Relaxed structures: Pa-3 RuTe2(100) on Fm-3m CaSe(100)

2 cells of RuTe2(100) on 5 of CaSe(100), with [01-1] along [01-3]; the film is strained by +3.1% and +3.1% in the plane and −1.1% along its normal. The learned potential PET-MAD placed the film on the substrate, for up to three pairs of terminations. DFT then relaxed up to 6 Å on each side of the interface, with the rest of the substrate held and the rest of the film rigid, and the same atoms of each slab alone.

The interface (35 Ca, 28 Ru, 35 Se and 56 Te atoms), relaxed in r2SCAN+rVV10:
154
Lattice="4.1864 8.3727 0 -8.3727 4.1864 0 0 0 56" pbc="T T F"
Se -2.093 2.092 7.39
Se -6.279 6.279 7.39
Se -2.093 6.279 7.39
Se 2.094 6.279 7.39
Se -2.093 10.465 7.39
Ca -8.372 4.185 7.502
Ca -4.186 4.185 7.502
Ca 0.001 4.185 7.502
Ca -4.186 8.372 7.502
Ca 0.001 8.372 7.502
Ca -2.093 2.093 10.355
Se -4.188 4.186 10.397
Se -0.002 4.186 10.397
Ca -6.279 6.279 10.355
Ca -2.093 6.279 10.355
Ca 2.094 6.279 10.355
Se -4.188 8.372 10.397
Se -0.002 8.372 10.397
Se 4.185 8.372 10.397
Ca -2.093 10.466 10.355
Ca 0 0 13.335
Se -2.093 2.093 13.335
Ca -4.186 4.186 13.335
Ca 0 4.186 13.335
Se -6.279 6.279 13.335
Se -2.093 6.28 13.335
Se 2.093 6.279 13.335
Ca -4.186 8.373 13.335
Ca 0 8.373 13.335
Se -2.093 10.466 13.335
Se 0 0 16.295
Ca -2.093 2.093 16.295
Se -4.186 4.186 16.295
Se 0 4.186 16.295
Ca -6.279 6.279 16.295
Ca -2.093 6.28 16.295
Ca 2.093 6.279 16.295
Se -4.186 8.373 16.295
Se 0 8.373 16.295
Ca -2.093 10.466 16.295
Ca 0 0 19.255
Se -2.093 2.093 19.255
Ca -4.186 4.186 19.255
Ca 0 4.186 19.255
Se -6.279 6.279 19.255
Se -2.093 6.28 19.255
Se 2.093 6.279 19.255
Ca -4.186 8.373 19.255
Ca 0 8.373 19.255
Se -2.093 10.466 19.255
Ca -2.103 2.106 22.202
Se -4.226 4.187 22.185
Se 0.003 4.206 22.184
Ca -6.299 6.291 22.204
Ca -2.111 6.278 22.182
Ca 2.104 6.285 22.242
Se -4.197 8.378 22.197
Se 0.003 8.364 22.213
Se 4.183 8.371 22.231
Ca -2.103 10.452 22.246
Se -2.139 2.187 25.098
Ca -4.249 4.197 25.083
Ca -0.033 4.234 25.082
Se -2.137 6.241 25.065
Se -6.34 6.344 25.147
Ca -4.18 8.352 25.127
Ca 0.002 8.355 25.128
Ca -0.011 0.035 25.173
Se 2.142 6.271 25.287
Se -2.088 10.408 25.264
Te -6.562 4.526 28.174
Te -0.279 6.698 28.192
Te -3.885 7.005 28.153
Te 2.436 9.025 28.236
Ru 0.155 2.24 29.032
Ru -4.07 4.467 29.006
Ru 2.19 6.555 29.014
Ru -1.952 8.551 29.013
Te -1.423 4.37 29.569
Te -6.149 8.097 29.574
Te 0.124 10.216 29.586
Te -3.513 10.657 29.596
Te -0.381 1.246 31.293
Te -5.114 4.958 31.275
Te 1.186 7.045 31.281
Te -2.467 7.531 31.273
Ru -0.889 5.465 32.019
Ru -5.073 7.549 32.024
Ru 1.201 9.651 32.028
Ru -2.988 11.746 32.035
Te 0.689 3.401 32.823
Te -2.964 3.876 32.816
Te -1.41 9.678 32.826
Te -5.053 10.15 32.828
Te -6.654 4.433 34.423
Te -0.374 6.527 34.423
Te -4.024 7.015 34.419
Te 2.255 9.108 34.419
Ru 0.142 2.317 35.212
Ru -4.042 4.414 35.206
Ru 2.238 6.507 35.206
Ru -1.951 8.597 35.212
Te -1.43 4.389 35.997
Te -6.152 8.084 35.996
Te 0.128 10.177 35.996
Te -3.523 10.668 35.997
Te -0.384 1.249 37.595
Te -5.105 4.943 37.592
Te 1.175 7.037 37.592
Te -2.477 7.528 37.595
Ru -0.9 5.458 38.382
Ru -5.088 7.548 38.382
Ru 1.191 9.641 38.382
Ru -2.993 11.738 38.382
Te 0.673 3.385 39.171
Te -2.975 3.877 39.168
Te -1.42 9.665 39.171
Te -5.069 10.157 39.168
Te -6.654 4.433 40.768
Te -0.374 6.527 40.768
Te -4.024 7.015 40.763
Te 2.255 9.108 40.763
Ru 0.142 2.317 41.557
Ru -4.042 4.414 41.551
Ru 2.238 6.507 41.551
Ru -1.951 8.597 41.557
Te -1.43 4.389 42.342
Te -6.152 8.084 42.34
Te 0.128 10.177 42.34
Te -3.523 10.668 42.342
Te -0.384 1.249 43.939
Te -5.105 4.943 43.937
Te 1.175 7.037 43.937
Te -2.477 7.528 43.939
Ru -0.9 5.448 44.724
Ru -5.088 7.553 44.722
Ru 1.191 9.646 44.722
Ru -2.994 11.728 44.724
Te 0.694 3.411 45.47
Te -2.946 3.862 45.472
Te -1.399 9.69 45.47
Te -5.039 10.142 45.472
Te -6.62 4.446 47.211
Te -0.341 6.539 47.211
Te -3.986 7.016 47.208
Te 2.293 9.109 47.208
Ru 0.193 2.429 47.743
Ru -3.938 4.345 47.746
Ru 2.342 6.438 47.746
Ru -1.9 8.708 47.743
Te -1.466 4.3 48.63
Te -6.228 8.135 48.628
Te 0.051 10.228 48.628
Te -3.559 10.579 48.63

The strained slab of Pa-3 RuTe2(100) alone (28 Ru and 56 Te atoms), relaxed in r2SCAN+rVV10:
84
Lattice="4.1864 8.3727 0 -8.3727 4.1864 0 0 0 33.6" pbc="T T F"
Te -6.576 4.558 6.564
Te -0.296 6.652 6.565
Te -3.895 6.982 6.567
Te 2.385 9.075 6.566
Ru 0.125 2.243 7.432
Ru -4.111 4.483 7.432
Ru 2.169 6.576 7.432
Ru -1.968 8.523 7.432
Te -1.435 4.391 7.995
Te -6.164 8.108 7.994
Te 0.116 10.201 7.995
Te -3.529 10.671 7.995
Te -0.389 1.253 9.694
Te -5.116 4.965 9.693
Te 1.163 7.059 9.693
Te -2.482 7.533 9.693
Ru -0.901 5.474 10.438
Ru -5.086 7.562 10.436
Ru 1.194 9.655 10.436
Ru -2.995 11.754 10.438
Te 0.674 3.406 11.241
Te -2.973 3.882 11.239
Te -1.419 9.685 11.241
Te -5.066 10.162 11.239
Te -6.659 4.443 12.84
Te -0.379 6.536 12.84
Te -4.029 7.025 12.835
Te 2.251 9.118 12.835
Ru 0.137 2.327 13.629
Ru -4.046 4.423 13.623
Ru 2.233 6.517 13.623
Ru -1.956 8.606 13.629
Te -1.435 4.398 14.414
Te -6.156 8.093 14.412
Te 0.123 10.187 14.412
Te -3.528 10.678 14.414
Te -0.389 1.259 16.011
Te -5.11 4.953 16.009
Te 1.17 7.046 16.009
Te -2.482 7.538 16.011
Ru -0.905 5.468 16.798
Ru -5.093 7.558 16.798
Ru 1.187 9.651 16.798
Ru -2.998 11.747 16.798
Te 0.668 3.395 17.588
Te -2.98 3.887 17.584
Te -1.425 9.674 17.588
Te -5.073 10.166 17.584
Te -6.659 4.443 19.184
Te -0.379 6.536 19.184
Te -4.029 7.025 19.18
Te 2.251 9.118 19.18
Ru 0.137 2.327 19.973
Ru -4.046 4.423 19.968
Ru 2.233 6.517 19.968
Ru -1.956 8.606 19.973
Te -1.435 4.398 20.758
Te -6.156 8.093 20.757
Te 0.123 10.187 20.757
Te -3.528 10.678 20.758
Te -0.389 1.259 22.356
Te -5.11 4.953 22.354
Te 1.17 7.046 22.354
Te -2.482 7.538 22.356
Ru -0.905 5.458 23.14
Ru -5.093 7.563 23.139
Ru 1.186 9.656 23.139
Ru -2.998 11.737 23.14
Te 0.69 3.421 23.886
Te -2.95 3.872 23.889
Te -1.404 9.7 23.886
Te -5.043 10.151 23.889
Te -6.625 4.456 25.627
Te -0.345 6.549 25.627
Te -3.991 7.026 25.624
Te 2.288 9.119 25.624
Ru 0.189 2.439 26.16
Ru -3.943 4.354 26.162
Ru 2.337 6.448 26.162
Ru -1.905 8.718 26.16
Te -1.47 4.309 27.047
Te -6.233 8.145 27.044
Te 0.046 10.238 27.044
Te -3.564 10.589 27.047
